Relaxed surfaces of Hf2NbRh2B3 (Cmcm)

Miller indices refer to the conventional cell with roughly a = 3.4 Å, b = 37.3 Å, c = 3.1 Å. A slab's termination, or an adsorbate's site, needn't be the most stable one. Unless it was free, the lattice is the bulk crystal's, which may come from another functional.

A (010) slab (6 B, 4 Hf, 2 Nb and 4 Rh atoms), relaxed in PBEsol:
16
Lattice="3.1046 0 0 0 3.4146 0 0 0 31.9855" pbc="T T F"
Rh 0.776 0 7.551
Hf 2.328 1.707 8.818
Rh 0.776 0 10.435
Nb 2.328 1.707 12.038
B 0.776 0 12.782
B 2.328 0 13.716
Hf 0.776 1.707 14.63
B 2.328 0 15.542
B 0.776 0 16.443
Hf 2.328 1.707 17.356
B 0.776 0 18.269
B 2.328 0 19.203
Nb 0.776 1.707 19.947
Rh 2.328 0 21.551
Hf 0.776 1.707 23.167
Rh 2.328 0 24.434
